Relaxed structures: Cr5Al2C3

In Cr5Al2C3, every Cr atom was replaced by Fe, Mo, Ta or W. Each began in the structure of Cr5Al2C3, and the atoms and the lattice relaxed within its symmetry.

Cr5Al2C3 (R-3m), spin-polarized, relaxed in PBEsol (VASP):
{"group": "R-3m", "cell": {"a": 2.828, "c": 44.813}, "sites": [["Al", "6c", 0, 0, 0.0968], ["C", "3b", 0, 0, 0.5], ["C", "6c", 0, 0, 0.3603], ["Cr", "3a", 0, 0, 0], ["Cr", "6c", 0, 0, 0.1902], ["Cr", "6c", 0, 0, 0.284]]}

Fe5Al2C3 (R-3m), spin-polarized, relaxed in PBEsol (VASP):
{"group": "R-3m", "cell": {"a": 2.874, "c": 41.791}, "sites": [["Al", "6c", 0, 0, 0.0962], ["C", "3b", 0, 0, 0.5], ["C", "6c", 0, 0, 0.362], ["Fe", "3a", 0, 0, 0], ["Fe", "6c", 0, 0, 0.1897], ["Fe", "6c", 0, 0, 0.2857]]}

Mo5Al2C3 (R-3m), relaxed in PBEsol (VASP):
{"group": "R-3m", "cell": {"a": 3.02, "c": 47.73}, "sites": [["Al", "6c", 0, 0, 0.0971], ["C", "3b", 0, 0, 0.5], ["C", "6c", 0, 0, 0.3606], ["Mo", "3a", 0, 0, 0], ["Mo", "6c", 0, 0, 0.1914], ["Mo", "6c", 0, 0, 0.2824]]}

W5Al2C3 (R-3m), relaxed in PBEsol (VASP):
{"group": "R-3m", "cell": {"a": 3.013, "c": 48.244}, "sites": [["Al", "6c", 0, 0, 0.097], ["C", "3b", 0, 0, 0.5], ["C", "6c", 0, 0, 0.3603], ["W", "3a", 0, 0, 0], ["W", "6c", 0, 0, 0.1917], ["W", "6c", 0, 0, 0.2822]]}

Mo5Al2C3 (R-3m), held on the lattice of Cr5Al2C3, relaxed in r2SCAN (VASP):
{"group": "R-3m", "cell": {"a": 2.909, "c": 44.725}, "sites": [["Al", "6c", 0, 0, 0.0973], ["C", "3b", 0, 0, 0.5], ["C", "6c", 0, 0, 0.3616], ["Mo", "3a", 0, 0, 0], ["Mo", "6c", 0, 0, 0.1928], ["Mo", "6c", 0, 0, 0.2797]]}

Mo5Al2C3 (R-3m), held on the lattice of Cr5Al2C3, relaxed in PBEsol (VASP):
{"group": "R-3m", "cell": {"a": 2.828, "c": 44.813}, "sites": [["Al", "6c", 0, 0, 0.0974], ["C", "3b", 0, 0, 0.5], ["C", "6c", 0, 0, 0.3617], ["Mo", "3a", 0, 0, 0], ["Mo", "6c", 0, 0, 0.1931], ["Mo", "6c", 0, 0, 0.2792]]}
